Relaxed structures from a DFT study of Co at the coincidence interface of Ru(0001) with Si-terminated 3C-SiC(111)

They can include metastable forms and reference structures, such as a clean host or a free molecule. Learned potentials proposed many of the starting structures, and made any amorphous part.

A slab (C36CoRu83Si36, net moment 10.7 μB), relaxed in r2SCAN with the first 30 atoms held:
156
Lattice="8.1126 4.6838 0 -8.1126 4.6838 0 0 0 35.72" pbc="T T F"
Si 0.049 0.054 14.022
Si -2.673 1.611 14.022
Si 2.736 1.611 14.022
Si -5.365 3.158 14.022
Si 0.044 3.159 14.022
Si 5.453 3.158 14.022
Si -2.655 4.737 14.022
Si 2.754 4.737 14.022
Si 0.032 6.295 14.022
C 0.943 1.608 14.496
C -1.761 6.291 14.496
C 3.647 6.291 14.496
C -1.761 3.169 14.671
C 3.648 3.169 14.671
C -4.466 4.73 14.707
C 0.943 4.73 14.707
C 6.351 4.73 14.707
C 0.943 7.853 14.671
Ru -1.768 1.61 16.535
Ru -5.817 3.943 16.535
Ru -0.408 3.943 16.535
Ru 5 3.943 16.535
Ru -3.108 3.953 16.535
Ru 2.301 3.953 16.535
Ru -4.472 6.295 16.535
Ru 0.937 6.294 16.535
Ru -0.404 8.637 16.535
Ru 0.943 1.608 16.589
Ru -1.761 6.291 16.589
Ru 3.647 6.291 16.589
Si 0.041 0.045 6.496
Si -2.661 1.607 6.496
Si 2.747 1.607 6.496
Si -5.367 3.17 6.496
Si 0.041 3.17 6.496
Si 5.45 3.17 6.496
Si -2.663 4.729 6.496
Si 2.745 4.729 6.496
Si 0.043 6.291 6.496
C 0.943 1.607 7.086
C -1.761 3.169 7.092
C 3.647 3.169 7.092
C -4.465 4.73 7.093
C 0.943 4.73 7.093
C 6.352 4.73 7.093
C -1.761 6.291 7.086
C 3.647 6.291 7.086
C 0.943 7.853 7.092
Si 0.943 1.607 8.991
Si -1.761 3.169 8.998
Si 3.647 3.169 8.998
Si -4.465 4.73 8.999
Si 0.943 4.73 8.999
Si 6.352 4.73 8.999
Si -1.761 6.291 8.991
Si 3.647 6.291 8.991
Si 0.943 7.853 8.998
C -0.856 1.608 9.605
C -3.565 3.165 9.605
C 1.843 3.165 9.605
C -6.27 4.733 9.605
C -0.862 4.733 9.605
C 4.546 4.733 9.605
C -3.56 6.292 9.605
C 1.849 6.292 9.605
C -0.861 7.849 9.605
Si -0.856 1.608 11.505
Si -3.565 3.165 11.505
Si 1.843 3.166 11.505
Si -6.27 4.733 11.506
Si -0.862 4.733 11.505
Si 4.547 4.733 11.505
Si -3.56 6.292 11.505
Si 1.848 6.292 11.505
Si -0.861 7.849 11.505
C 0.032 0.034 12.114
C -2.647 1.605 12.114
C 2.761 1.605 12.114
C -5.372 3.183 12.114
C 0.036 3.184 12.114
C 5.444 3.183 12.114
C -2.672 4.718 12.114
C 2.736 4.718 12.114
C 0.058 6.289 12.114
Ru -3.104 2.396 18.617
Ru -0.42 2.393 18.616
Ru 2.304 2.396 18.617
Ru -7.167 4.718 18.618
Ru -4.466 4.731 18.621
Ru -1.759 4.718 18.616
Ru 0.942 4.73 18.618
Ru 3.65 4.719 18.618
Ru 6.351 4.731 18.621
Ru -3.124 7.077 18.618
Ru -0.399 7.079 18.617
Ru 2.285 7.076 18.618
Ru -1.761 1.608 20.744
Ru -5.819 3.949 20.744
Ru -3.113 3.948 20.743
Ru 2.294 3.949 20.744
Ru 4.998 3.949 20.744
Ru -4.465 6.292 20.747
Ru 0.943 6.291 20.744
Ru -0.409 8.632 20.746
Ru 0.942 1.608 20.758
Ru -0.41 3.949 20.753
Ru -1.762 6.291 20.758
Ru 3.647 6.291 20.761
Ru -3.112 2.389 22.896
Ru -0.414 2.389 22.889
Ru 2.296 2.389 22.896
Ru -7.171 4.725 22.888
Ru -4.469 4.73 22.894
Ru -1.764 4.726 22.889
Ru 0.941 4.729 22.895
Ru 3.647 4.726 22.888
Ru 6.349 4.728 22.894
Ru -3.118 7.074 22.888
Ru -0.408 7.072 22.896
Ru 2.291 7.074 22.888
Ru -1.761 1.605 25.024
Ru 0.94 1.605 25.023
Ru -5.819 3.948 25.026
Ru -0.411 3.948 25.029
Ru 4.998 3.948 25.026
Ru -3.115 3.951 25.025
Ru 2.295 3.952 25.025
Ru -4.467 6.292 25.031
Ru -1.765 6.29 25.023
Ru 0.944 6.29 25.025
Ru 3.646 6.291 25.03
Ru -0.41 8.632 25.031
Ru -0.41 2.4 27.145
Ru -1.752 4.723 27.145
Ru 0.933 4.725 27.149
Ru -3.109 2.39 27.157
Ru 2.29 2.391 27.157
Ru -7.169 4.729 27.169
Ru -4.467 4.731 27.17
Ru 3.65 4.731 27.168
Ru 6.352 4.728 27.17
Ru -3.114 7.073 27.169
Ru -0.409 7.066 27.157
Ru 2.297 7.074 27.168
Ru -1.758 1.599 29.2
Ru 0.933 1.609 29.203
Ru 5 3.949 29.206
Ru -5.818 3.951 29.207
Ru -3.12 3.956 29.2
Co -0.408 3.951 29.179
Ru 2.304 3.957 29.202
Ru -4.468 6.294 29.21
Ru -1.766 6.283 29.203
Ru 0.954 6.295 29.202
Ru 3.648 6.292 29.214
Ru -0.409 8.629 29.21

A slab (C36CoRu83Si36, net moment 11.1 μB), relaxed in r2SCAN with the first 30 atoms held:
156
Lattice="8.1126 4.6838 0 -8.1126 4.6838 0 0 0 35.72" pbc="T T F"
Si 0.049 0.054 14.022
Si -2.673 1.611 14.022
Si 2.736 1.611 14.022
Si -5.365 3.158 14.022
Si 0.044 3.159 14.022
Si 5.453 3.158 14.022
Si -2.655 4.737 14.022
Si 2.754 4.737 14.022
Si 0.032 6.295 14.022
C 0.943 1.608 14.496
C -1.761 6.291 14.496
C 3.647 6.291 14.496
C -1.761 3.169 14.671
C 3.648 3.169 14.671
C -4.466 4.73 14.707
C 0.943 4.73 14.707
C 6.351 4.73 14.707
C 0.943 7.853 14.671
Ru -1.768 1.61 16.535
Ru -5.817 3.943 16.535
Ru -0.408 3.943 16.535
Ru 5 3.943 16.535
Ru -3.108 3.953 16.535
Ru 2.301 3.953 16.535
Ru -4.472 6.295 16.535
Ru 0.937 6.294 16.535
Ru -0.404 8.637 16.535
Ru 0.943 1.608 16.589
Ru -1.761 6.291 16.589
Ru 3.647 6.291 16.589
Si 0.041 0.046 6.496
Si -2.661 1.608 6.496
Si 2.747 1.608 6.496
Si -5.367 3.17 6.496
Si 0.041 3.17 6.496
Si 5.45 3.17 6.496
Si -2.663 4.729 6.496
Si 2.745 4.729 6.496
Si 0.043 6.292 6.496
C 0.943 1.608 7.086
C -1.761 3.169 7.092
C 3.647 3.169 7.092
C -4.465 4.73 7.093
C 0.943 4.73 7.093
C 6.351 4.73 7.093
C -1.761 6.292 7.086
C 3.647 6.292 7.086
C 0.943 7.853 7.092
Si 0.943 1.608 8.991
Si -1.761 3.169 8.998
Si 3.647 3.169 8.998
Si -4.465 4.73 8.999
Si 0.943 4.73 8.999
Si 6.351 4.73 8.999
Si -1.761 6.292 8.991
Si 3.647 6.292 8.991
Si 0.943 7.853 8.998
C -0.856 1.608 9.605
C -3.565 3.165 9.605
C 1.843 3.165 9.605
C -6.271 4.734 9.605
C -0.862 4.734 9.605
C 4.546 4.734 9.605
C -3.56 6.292 9.605
C 1.849 6.292 9.605
C -0.861 7.849 9.605
Si -0.856 1.608 11.505
Si -3.565 3.166 11.505
Si 1.843 3.166 11.505
Si -6.27 4.733 11.506
Si -0.862 4.733 11.505
Si 4.547 4.733 11.505
Si -3.56 6.292 11.505
Si 1.848 6.292 11.505
Si -0.861 7.85 11.505
C 0.032 0.034 12.114
C -2.647 1.606 12.114
C 2.761 1.606 12.114
C -5.372 3.184 12.114
C 0.036 3.184 12.114
C 5.444 3.183 12.114
C -2.672 4.718 12.114
C 2.736 4.718 12.114
C 0.057 6.289 12.114
Ru -3.104 2.395 18.616
Ru -0.42 2.392 18.619
Ru 2.304 2.395 18.616
Ru -7.167 4.718 18.617
Ru -4.465 4.73 18.621
Ru -1.759 4.718 18.617
Ru 0.943 4.73 18.619
Ru 3.649 4.718 18.619
Ru 6.352 4.73 18.619
Ru -3.124 7.077 18.618
Ru -0.4 7.08 18.618
Ru 2.284 7.076 18.618
Ru -1.762 1.607 20.746
Ru -5.819 3.948 20.746
Ru -3.114 3.948 20.749
Ru -0.411 3.949 20.746
Ru 2.293 3.947 20.75
Ru 4.998 3.948 20.746
Ru -4.466 6.291 20.745
Ru 0.943 6.291 20.745
Ru -0.41 8.634 20.749
Ru 0.941 1.607 20.759
Ru -1.763 6.29 20.758
Ru 3.645 6.291 20.759
Ru -3.112 2.386 22.89
Ru -0.413 2.388 22.896
Ru 2.296 2.386 22.89
Ru -7.171 4.727 22.89
Ru -4.468 4.729 22.896
Ru -1.762 4.726 22.89
Ru 0.938 4.729 22.896
Ru 3.645 4.725 22.89
Ru 6.347 4.73 22.896
Ru -3.119 7.072 22.887
Ru -0.408 7.072 22.89
Ru 2.29 7.072 22.887
Ru -1.75 1.614 25.023
Ru 0.928 1.613 25.022
Ru -5.818 3.947 25.026
Ru -3.115 3.948 25.026
Ru -0.411 3.932 25.024
Ru 2.294 3.948 25.025
Ru 4.995 3.947 25.026
Ru -4.466 6.29 25.025
Ru -1.763 6.291 25.024
Ru 0.941 6.293 25.025
Ru 3.644 6.289 25.024
Ru -0.41 8.631 25.025
Co -0.41 2.388 27.141
Ru -3.105 2.39 27.156
Ru 2.285 2.391 27.156
Ru -7.179 4.735 27.156
Ru -4.468 4.731 27.165
Ru -1.761 4.72 27.156
Ru 0.941 4.72 27.158
Ru 3.648 4.73 27.162
Ru 6.359 4.736 27.158
Ru -3.114 7.072 27.165
Ru -0.41 7.068 27.161
Ru 2.294 7.071 27.164
Ru -1.746 1.617 29.182
Ru 0.928 1.614 29.185
Ru -3.118 3.95 29.195
Ru -0.411 3.932 29.182
Ru -5.825 3.956 29.205
Ru 2.299 3.95 29.195
Ru 5.003 3.957 29.206
Ru -4.475 6.293 29.205
Ru -1.759 6.282 29.208
Ru 0.94 6.283 29.206
Ru 3.655 6.291 29.208
Ru -0.41 8.627 29.195

A slab (C36CoRu84Si36, net moment 7.8 μB), relaxed in r2SCAN with the first 30 atoms held:
157
Lattice="8.1126 4.6838 0 -8.1126 4.6838 0 0 0 35.72" pbc="T T F"
Si 0.049 0.054 14.022
Si -2.673 1.611 14.022
Si 2.736 1.611 14.022
Si -5.365 3.158 14.022
Si 0.044 3.159 14.022
Si 5.453 3.158 14.022
Si -2.655 4.737 14.022
Si 2.754 4.737 14.022
Si 0.032 6.295 14.022
C 0.943 1.608 14.496
C -1.761 6.291 14.496
C 3.647 6.291 14.496
C -1.761 3.169 14.671
C 3.648 3.169 14.671
C -4.466 4.73 14.707
C 0.943 4.73 14.707
C 6.351 4.73 14.707
C 0.943 7.853 14.671
Ru -1.768 1.61 16.535
Ru -5.817 3.943 16.535
Ru -0.408 3.943 16.535
Ru 5 3.943 16.535
Ru -3.108 3.953 16.535
Ru 2.301 3.953 16.535
Ru -4.472 6.295 16.535
Ru 0.937 6.294 16.535
Ru -0.404 8.637 16.535
Ru 0.943 1.608 16.589
Ru -1.761 6.291 16.589
Ru 3.647 6.291 16.589
Co 0.943 1.607 5.011
Si 0.064 0.084 6.475
Si -2.656 1.607 6.49
Si 2.702 1.607 6.475
Si 0.064 3.131 6.475
Si -5.37 3.174 6.49
Si 5.446 3.177 6.518
Si -2.667 4.722 6.518
Si 2.742 4.724 6.49
Si 0.051 6.291 6.518
C -1.752 3.169 7.075
C 3.643 3.161 7.075
C -4.47 4.737 7.076
C 0.939 4.723 7.076
C 6.36 4.73 7.076
C -1.761 6.291 7.073
C 3.647 6.291 7.068
C 0.939 7.86 7.075
C 0.943 1.607 7.226
Si 0.943 1.608 9.042
Si -1.756 3.166 8.99
Si 3.642 3.166 8.99
Si -4.47 4.733 8.991
Si 0.944 4.724 8.991
Si 6.356 4.733 8.991
Si -1.761 6.291 8.99
Si 3.647 6.291 8.981
Si 0.944 7.858 8.99
C -0.864 1.608 9.625
C -3.565 3.166 9.595
C 1.847 3.172 9.625
C -6.266 4.726 9.625
C -0.862 4.733 9.599
C 4.547 4.732 9.595
C -3.56 6.292 9.599
C 1.848 6.292 9.595
C -0.861 7.849 9.599
Si -0.863 1.608 11.513
Si -3.566 3.165 11.5
Si 1.846 3.171 11.513
Si -6.267 4.727 11.513
Si -0.861 4.732 11.503
Si 4.546 4.734 11.5
Si -3.561 6.292 11.503
Si 1.849 6.292 11.5
Si -0.861 7.85 11.503
C 0.031 0.033 12.117
C -2.651 1.605 12.117
C 2.763 1.605 12.117
C -5.37 3.18 12.117
C 0.035 3.184 12.117
C 5.444 3.184 12.111
C -2.672 4.717 12.111
C 2.738 4.721 12.117
C 0.058 6.289 12.111
Ru -3.103 2.396 18.617
Ru -0.419 2.394 18.618
Ru 2.305 2.396 18.617
Ru -7.166 4.719 18.618
Ru -4.464 4.732 18.62
Ru -1.757 4.719 18.618
Ru 0.944 4.731 18.62
Ru 3.651 4.719 18.618
Ru 6.353 4.732 18.62
Ru -3.123 7.077 18.618
Ru -0.399 7.08 18.617
Ru 2.286 7.077 18.618
Ru -1.759 1.609 20.746
Ru -5.816 3.951 20.746
Ru -3.111 3.951 20.745
Ru -0.408 3.951 20.746
Ru 2.297 3.951 20.745
Ru 5 3.951 20.746
Ru -4.463 6.293 20.746
Ru 0.946 6.293 20.745
Ru -0.407 8.635 20.745
Ru 0.944 1.609 20.759
Ru -1.76 6.293 20.759
Ru 3.648 6.293 20.759
Ru -3.108 2.392 22.89
Ru -0.41 2.392 22.89
Ru 2.301 2.392 22.89
Ru -7.168 4.729 22.89
Ru -4.463 4.732 22.896
Ru -1.759 4.729 22.89
Ru 0.945 4.732 22.896
Ru 3.649 4.729 22.89
Ru 6.354 4.732 22.896
Ru -3.114 7.076 22.89
Ru -0.404 7.076 22.89
Ru 2.295 7.076 22.89
Ru -1.757 1.611 25.027
Ru 0.947 1.61 25.026
Ru -5.814 3.952 25.028
Ru -3.108 3.952 25.027
Ru -0.406 3.952 25.028
Ru 2.3 3.952 25.027
Ru 5.003 3.952 25.028
Ru -4.462 6.295 25.027
Ru -1.758 6.294 25.026
Ru 0.947 6.295 25.027
Ru 3.651 6.294 25.026
Ru -0.404 8.636 25.027
Ru -3.107 2.392 27.163
Ru -0.402 2.393 27.163
Ru 2.301 2.392 27.163
Ru -7.163 4.735 27.163
Ru -4.459 4.735 27.166
Ru -1.755 4.735 27.163
Ru 0.95 4.735 27.166
Ru 3.653 4.735 27.163
Ru 6.358 4.735 27.166
Ru -3.107 7.077 27.163
Ru -0.403 7.076 27.163
Ru 2.302 7.077 27.163
Ru -1.754 1.613 29.209
Ru 0.95 1.612 29.212
Ru -5.811 3.954 29.209
Ru -3.106 3.953 29.209
Ru -0.403 3.954 29.209
Ru 2.303 3.953 29.209
Ru 5.006 3.954 29.209
Ru -4.458 6.297 29.209
Ru -1.755 6.296 29.212
Ru 0.95 6.297 29.209
Ru 3.654 6.296 29.212
Ru -0.402 8.637 29.209
